Relaxed structures from a DFT study of interstitial H near the interface of amorphous Al2O3 on amorphous In3GaZn2O8

They can include metastable forms and reference structures, such as a clean host or a free molecule. Learned potentials proposed many of the starting structures, and made any amorphous part.

A periodic cell (Al104Ga20HIn60O316Zn40, net moment 1 μB), relaxed in HSE06:
541
Lattice="11 11 0 -11 11 0 0 0 26.1985" pbc="T T T"
O -3.477 9.425 0.249
O 7.61 9.512 0.162
O 0.323 10.083 0.187
O 0.321 21.034 0.204
In -2.717 3.509 0.395
In -2.777 14.417 0.479
O -5.472 7.151 0.603
In 2.703 3.834 0.677
In 2.582 14.772 0.652
O 5.497 7.605 0.811
Zn -4.093 11.189 0.777
Zn 6.933 11.226 0.79
Zn -7.397 11.349 0.762
Zn 3.595 11.377 0.755
O -1.73 5.165 1.018
O -4.878 14.046 1.018
Ga -5.25 5.277 1.052
In 3.369 7.604 1.131
O 1.25 7.738 1.12
In -1.635 9.068 1.087
O 6.009 14.197 1.149
O -1.839 16.124 1.089
In 3.463 18.453 1.098
O 1.306 18.689 1.14
In -1.603 20.093 1.091
Ga 5.763 5.87 1.417
In 0.135 5.981 1.431
O 3.876 16.215 1.423
In 0.052 17.002 1.417
O 3.892 5.372 1.492
Zn 0.127 2.434 1.593
Zn 0.101 13.403 1.606
O -1.752 2.271 1.718
O -7.72 9.67 1.737
O 3.226 9.751 1.777
O -1.757 13.203 1.767
Zn -9.652 9.703 1.945
Zn 1.295 9.794 1.948
O -7.656 13.063 1.911
O 3.299 13.056 1.915
O 1.107 4.003 2.279
O 1.045 14.991 2.271
O -1.521 7.471 2.407
O -5.136 11.13 2.436
O 5.887 11.123 2.428
O -1.523 18.489 2.423
O -2.139 10.474 2.59
O 8.88 10.497 2.596
O -10.094 11.812 2.568
O 0.882 11.799 2.597
O -4.448 5.668 2.748
Zn -2.512 5.718 2.721
In -5.572 13.162 2.72
In 5.372 13.118 2.776
Zn -2.534 16.743 2.813
O -7.074 7.265 3.147
O -4.457 16.906 3.072
O 3.868 7.356 3.173
Zn 4.14 16.172 3.426
Zn -2.089 2.711 3.544
Zn 4.112 5.209 3.51
Ga -0.68 11.091 3.506
Ga 10.364 11.11 3.486
Ga -8.61 12.564 3.477
Ga 2.371 12.555 3.489
O 0.596 6.507 3.623
O 0.248 9.445 3.647
In -6.725 9.451 3.574
In 4.266 9.477 3.597
Zn -2.077 13.709 3.585
O 0.582 17.508 3.623
O 0.276 20.454 3.637
O 7.189 12.968 3.947
O -1.527 4.498 4.031
O -3.809 12.976 3.958
Ga -0.785 7.734 4.114
O -6.188 14.533 4.124
O -1.553 15.501 4.076
Ga -0.764 18.757 4.139
O -4.853 8.931 4.193
In -3.745 10.71 4.161
In 7.289 10.733 4.185
O 4.761 14.506 4.169
In 0.677 4.444 4.322
Zn 2.312 7.142 4.345
O -7.493 11.335 4.304
O 3.574 11.391 4.298
In 0.667 15.45 4.317
Zn 2.334 18.105 4.301
O 6.107 9.026 4.352
O -0.938 1.475 4.625
In -4.554 6.906 4.578
O -0.932 12.464 4.646
In 6.493 7.042 4.84
O 2.689 16.27 4.838
O 1.802 2.605 4.889
O 2.695 5.303 4.9
O 1.78 13.593 4.891
O -2.446 7.143 5
O -2.397 18.189 5.072
O -8.031 8.698 5.231
O 2.933 8.742 5.279
Zn 1.163 9.509 5.409
Zn 1.228 20.517 5.383
O -2.193 10.175 5.609
O 8.833 10.182 5.637
In -4.683 13.928 5.608
In 6.329 13.901 5.614
O -4.123 5.007 5.68
O -4.109 16.036 5.805
O -0.161 8.102 5.901
O -0.102 19.121 5.913
Zn -6.668 11.543 6.046
O -4.661 11.506 5.991
O 6.391 11.558 6.031
In -2.017 4.979 6.065
Zn 4.366 11.542 6.061
In -2.003 15.963 6.124
In 3.107 14.903 6.249
In 3.076 3.931 6.317
O 0.146 4.87 6.299
O -5.815 6.946 6.265
O 0.153 15.861 6.303
O 5.136 6.947 6.403
Zn 1.167 1.601 6.515
In -1.84 12.041 6.504
In 9.163 12.059 6.501
Zn 1.153 12.609 6.525
O -6.485 13.443 6.598
O 4.531 13.431 6.616
O -2.869 2.967 6.758
In -2.123 8.403 6.831
O -2.887 13.933 6.762
O -9.817 10.672 6.881
O 1.13 10.676 6.897
In -2.044 19.435 6.901
Zn 0.377 6.591 7.084
In -7.087 8.263 7.122
Zn 0.41 17.582 7.076
In 3.86 8.308 7.168
Zn -5.133 5.478 7.31
Zn -5.153 16.45 7.403
O -0.392 2.065 7.483
O -0.409 13.073 7.491
O -1.646 6.415 7.644
O -6.677 10.299 7.604
O 4.336 10.33 7.623
O -1.607 17.41 7.685
O 2.128 2.797 7.787
O 2.134 13.816 7.766
O 1.776 7.78 7.894
O 1.82 18.763 7.873
O -3.818 8.741 7.975
O 7.2 8.745 7.986
In -4.552 10.755 7.992
In 6.467 10.766 8.018
O 4.153 4.7 8.149
O 4.167 15.731 8.083
Ga 0.957 20.466 8.218
Ga 0.923 9.486 8.252
O -2.632 11.549 8.411
O 8.384 11.57 8.429
In -6.98 13.511 8.713
In 4.018 13.543 8.705
O -0.821 9.148 8.817
O -0.793 20.119 8.775
O -4.176 4.827 8.918
O -5.039 12.7 8.928
O 5.964 12.723 8.942
In -3.215 13.762 8.864
In 7.78 13.785 8.853
O -4.174 15.791 8.989
In 0.364 2.991 9.128
In 0.37 14.001 9.121
O -6.603 8.024 9.221
Zn -2.365 5.595 9.254
O 4.358 8.073 9.266
Zn -2.359 16.583 9.278
O -1.567 3.839 9.725
O -1.562 14.827 9.731
Zn 2.275 7.53 9.844
O -9.162 9.631 9.839
Zn 2.259 18.511 9.825
In -4.44 8.148 9.874
In 6.55 8.154 9.881
O 1.839 9.663 9.851
In -7.026 10.085 9.857
In 3.979 10.13 9.883
O -7.713 12.038 9.986
O 3.291 12.084 10.006
In 4.8 16.231 10.041
In 4.809 5.179 10.115
O -4.916 10.176 10.183
O 6.097 10.185 10.188
In -1.73 11.077 10.201
In 9.245 11.11 10.24
O -0.113 1.29 10.339
O -0.117 12.296 10.337
Ga -0.861 19.055 10.337
O 1.791 3.76 10.409
O -2.505 7.196 10.414
Ga -0.858 8.056 10.36
O 1.794 14.772 10.399
O -2.51 18.201 10.416
O 0.509 17.915 10.643
O 0.523 6.925 10.652
Zn -9.463 11.421 10.665
Zn 1.536 11.444 10.682
O -6.399 14.227 10.736
O 4.603 14.284 10.714
Zn -5.042 12.61 10.931
O -3.031 12.668 10.897
Zn 5.948 12.688 10.944
O 7.958 12.7 10.912
O 3.198 6.318 11.07
O -5.009 6.517 11.137
O 5.992 6.521 11.149
O 3.19 17.325 11.055
O -1.172 9.515 11.538
O -1.173 20.516 11.519
Ga -8.04 13.797 11.577
Ga 2.971 13.813 11.564
In -1.804 2.998 11.893
In 1.404 5.332 11.858
In -1.793 13.968 11.887
In 1.395 16.331 11.854
O -7.284 9.53 12.019
O 3.716 9.552 12.029
Zn -3.164 6.423 12.161
Zn -3.155 17.41 12.159
In -6.534 7.481 12.296
In 4.468 7.502 12.293
O -8.908 12.33 12.311
O 2.099 12.351 12.318
O -0.174 4.016 12.443
O -0.17 14.997 12.446
O -3.067 4.561 12.63
O -3.052 15.549 12.629
O -4.788 8.538 12.731
O 6.213 8.566 12.72
O -5.658 12.209 12.7
O 5.335 12.239 12.7
O 2.89 4.127 12.847
Zn -5.495 10.324 12.811
Zn 5.51 10.353 12.805
O 2.889 15.137 12.844
O -0.987 1.415 13.302
Ga -1.093 8.97 13.318
O -0.976 12.412 13.312
Ga -1.096 19.969 13.304
O -2.319 7.587 13.519
O -2.326 18.59 13.51
Ga 0.831 1.448 13.6
Ga 0.843 12.456 13.61
In -8.55 9.45 13.66
In 2.45 9.45 13.665
O 0.606 19.393 13.742
O 0.61 8.391 13.753
O 0.879 5.681 14.018
O 3.394 7.532 14.008
O 0.863 16.683 14.005
O 3.39 18.529 14.009
Al -0.052 4.23 14.168
Ga -5.099 13.029 14.214
Ga 5.898 13.045 14.222
Al -0.049 15.222 14.171
Al -3.49 4.219 14.305
O -5.329 14.873 14.255
O 5.672 14.888 14.267
Al -3.494 15.205 14.299
Zn 3.838 4.462 14.384
Zn 3.837 15.47 14.381
O -3.294 13.409 14.463
O 7.704 13.421 14.466
In -3.887 8.511 14.604
In 7.11 8.525 14.594
O -9.662 10.961 14.566
O 1.344 10.963 14.568
O 0.931 2.89 14.735
O -4.654 10.456 14.691
O 6.35 10.473 14.686
O 0.941 13.892 14.749
O -1.587 9.938 14.835
O 9.408 9.941 14.82
Al 0.734 7.096 14.961
Al 0.729 18.097 14.95
O -1.56 4.496 15.056
O -1.553 15.479 15.074
In -1.853 12.083 15.214
In 9.138 12.087 15.21
O -3.728 5.696 15.376
O -3.727 16.686 15.369
O -7.956 9.38 15.729
O 3.051 9.378 15.732
O 4.038 5.769 15.907
O -0.806 7.261 15.872
Al -7.381 7.628 15.854
Al 3.624 7.629 15.853
O -5.394 7.675 15.948
O 5.608 7.678 15.939
O -5.751 12.57 15.938
O 5.248 12.577 15.942
O 4.034 16.768 15.909
O -0.813 18.263 15.861
Al -2.039 5.974 15.966
Al -2.039 16.971 15.961
O 1.91 6.878 16.224
O 1.902 17.877 16.213
O 3.006 3.528 16.277
Al -1.247 8.967 16.314
Al -9.194 10.531 16.269
Al 1.815 10.53 16.268
Al -4.852 11.064 16.307
Al 6.147 11.071 16.306
O 3.006 14.528 16.288
Al -1.252 19.97 16.302
Al -5.249 5.852 16.399
Al 5.754 5.856 16.393
Al 1.212 2.647 16.493
Al 1.224 13.645 16.512
O -2.936 8.471 16.623
O 8.06 8.482 16.615
O -0.623 2.073 16.677
Al 2.369 5.192 16.699
O -0.613 13.064 16.684
Al 2.365 16.193 16.695
O -3.168 11.404 16.787
O 7.83 11.412 16.792
O 0.279 9.729 16.934
O 2.056 12.145 16.881
O -8.961 12.151 16.881
O 0.267 20.731 16.934
O 0.645 4.316 17.039
Al -6.465 13.872 16.952
Al 4.534 13.874 16.962
O 0.64 15.323 17.031
O -5.276 15.186 17.223
O 5.725 15.186 17.232
Al -1.228 3.59 17.389
O -5.519 9.846 17.394
O 5.484 9.849 17.39
Al -1.222 14.597 17.364
O -2.111 5.175 17.547
Al -4.482 8.272 17.486
Al 6.519 8.278 17.481
O -2.111 16.181 17.547
O -2.96 13.902 17.8
O 8.035 13.903 17.823
O -7.178 7.754 17.852
O 3.839 7.752 17.866
O -4.391 6.409 17.963
O -4.391 17.418 17.954
Al -3.742 4.473 18.112
Al -3.739 15.468 18.093
O -8.438 10.273 18.212
O 2.578 10.269 18.219
Al -6.946 9.409 18.32
Al 4.068 9.409 18.33
Al 7.908 12.249 18.341
Al -3.089 12.251 18.33
O -6.813 13.046 18.447
O 2.525 16.312 18.445
O 2.535 5.307 18.451
O 4.195 13.045 18.457
Al 0.822 9.635 18.669
Al 2.533 12.147 18.709
Al -8.471 12.151 18.705
Al 0.807 20.637 18.672
O 1.414 2.582 18.82
O 1.418 13.588 18.791
Al 2.682 6.969 18.945
Al 2.672 17.974 18.936
Al 1.091 4.381 19.084
O -4.545 11.639 19.136
Al 1.08 15.386 19.073
O -0.808 3.509 19.182
O 1.308 8.015 19.155
O -4.21 8.551 19.234
O 6.792 8.559 19.234
O 6.455 11.631 19.151
O -0.807 14.512 19.165
O 1.299 19.019 19.157
O -0.863 9.111 19.261
O -0.876 20.11 19.269
O 0.031 5.771 19.45
O -1.682 11.91 19.352
O 9.31 11.911 19.368
O 0.021 16.778 19.437
Al -0.128 1.868 19.549
Al -0.123 12.87 19.526
O -10.253 11.212 19.575
O 0.772 11.222 19.557
Al -3.809 6.826 19.688
Al -3.816 17.832 19.678
O -3.53 15.759 19.847
O -3.517 4.769 19.867
Al -1.581 5.062 19.942
Al -0.355 7.458 19.901
Al -1.585 16.061 19.925
Al -0.366 18.459 19.902
O -2.094 6.831 20.021
Al -5.945 12.568 19.951
Al 5.064 12.576 19.964
O -2.106 17.825 20.02
O -6.514 9.38 20.111
O 4.503 9.393 20.126
Al -1.536 10.379 20.241
Al -4.657 10.015 20.254
Al 6.355 10.024 20.266
Al 9.464 10.379 20.256
O -7.68 11.909 20.385
O 3.331 11.919 20.398
O 3.39 6.803 20.549
O 3.398 17.796 20.529
O 5.884 6.415 20.839
O 1.834 4.329 20.909
O -5.099 6.414 20.859
O 1.809 15.332 20.891
O -3.056 10.227 21.023
O 7.947 10.232 21.047
O -5.121 13.855 20.959
O 5.902 13.864 20.962
O 0.418 1.915 21.286
Al -6.215 7.789 21.264
Al 4.789 7.806 21.259
O -5.467 11.38 21.337
O 0.425 12.923 21.262
Al -4.874 15.653 21.265
Al 6.116 15.666 21.313
Al -7.245 10.507 21.445
O 5.552 11.399 21.369
O -8.954 9.829 21.541
O 2.069 9.838 21.543
Al 3.774 10.527 21.462
Al -10.084 11.196 21.481
Al 0.937 11.208 21.465
O -1.178 4.657 21.621
O 0.128 7.451 21.615
O -1.178 15.652 21.605
Al 2.914 16.516 21.629
O 0.112 18.449 21.618
Al 2.922 5.522 21.662
O -0.612 10.424 21.72
O 10.371 10.408 21.748
O -4.878 8.81 21.918
O 6.138 8.807 21.938
Al 1.351 3.112 22.089
Al 1.343 14.121 22.081
O 4.337 15.598 22.193
O 4.353 4.625 22.267
Al -4.508 12.656 22.283
Al 6.502 12.714 22.294
Al 1.675 8.17 22.379
Al 1.664 19.162 22.382
Al 0.082 5.775 22.513
Al 0.07 16.771 22.502
O -7.415 8.243 22.573
O 3.606 8.248 22.587
Al -3.489 9.58 22.602
Al 7.511 9.605 22.633
O -2.869 13.324 22.68
O 8.156 13.327 22.692
O -3.818 15.933 22.728
O -3.843 4.869 22.823
O 1.849 6.324 22.809
O 1.842 17.309 22.787
Al -2.187 4.138 22.985
O -8.27 13.419 23.012
O 2.741 13.462 23.007
Al -2.197 15.144 22.965
O 0.616 4.066 23.331
O -7.065 10.895 23.253
O 3.959 10.948 23.268
O 0.596 15.061 23.326
O -2.082 8.888 23.423
Al -0.617 9.975 23.398
O -10.006 11.414 23.425
O 1.019 11.453 23.397
Al -0.614 20.97 23.433
O -4.032 11.058 23.488
O 7.01 11.123 23.529
Al -6.873 14.38 23.516
Al 4.127 14.433 23.514
O -2.099 19.883 23.475
O -5.485 13.288 23.64
O -1.235 5.899 23.74
O 5.559 13.396 23.681
O -1.259 16.888 23.732
O 0.699 8.828 23.838
Al -8.373 11.851 23.869
Al 2.638 11.899 23.858
O 0.689 19.794 23.861
O -6.058 6.39 24.105
Al -4.503 16.781 24.125
Al -4.498 5.744 24.233
Al -6.914 7.865 24.202
Al 4.095 7.957 24.232
Al 8.543 12.528 24.249
Al -2.4 12.565 24.233
O 4.967 6.482 24.289
Al -5.625 10.756 24.28
Al 5.393 10.866 24.312
Al -1.82 7.384 24.391
Al -1.821 18.365 24.428
O -1.172 11.316 24.505
O 9.802 11.307 24.548
O -1.656 3.37 24.6
O -1.677 14.358 24.59
O 5.376 9.151 24.74
O -3.504 7.101 24.822
O -5.663 9.059 24.775
O -3.514 18.065 24.896
Al 0.095 3.801 24.969
Al 0.05 14.812 24.958
O -4.405 15.317 25.171
Al 0.51 0.566 25.339
Al 0.518 11.587 25.308
O -6.977 14.341 25.302
O 3.997 14.404 25.299
O 2.767 19.015 25.343
O 2.76 8.133 25.352
O -8.672 11.57 25.541
O 2.334 11.623 25.527
Al -5.289 13.459 25.51
O -4.418 4.593 25.576
Al 0.942 8.443 25.607
O -3.496 12.685 25.605
O 7.458 12.799 25.642
Al 5.688 13.614 25.589
Al 0.971 19.377 25.622
O 0.417 2.275 25.836
O -0.812 7.814 25.756
Al -4.51 8.191 25.803
Al 6.514 8.292 25.781
O -5.823 11.683 25.785
O 5.179 11.783 25.821
O 0.415 13.294 25.838
O -0.791 18.738 25.8
O 1.053 4.892 25.983
H -4.842 15.637 25.991
O 0.971 15.913 25.98
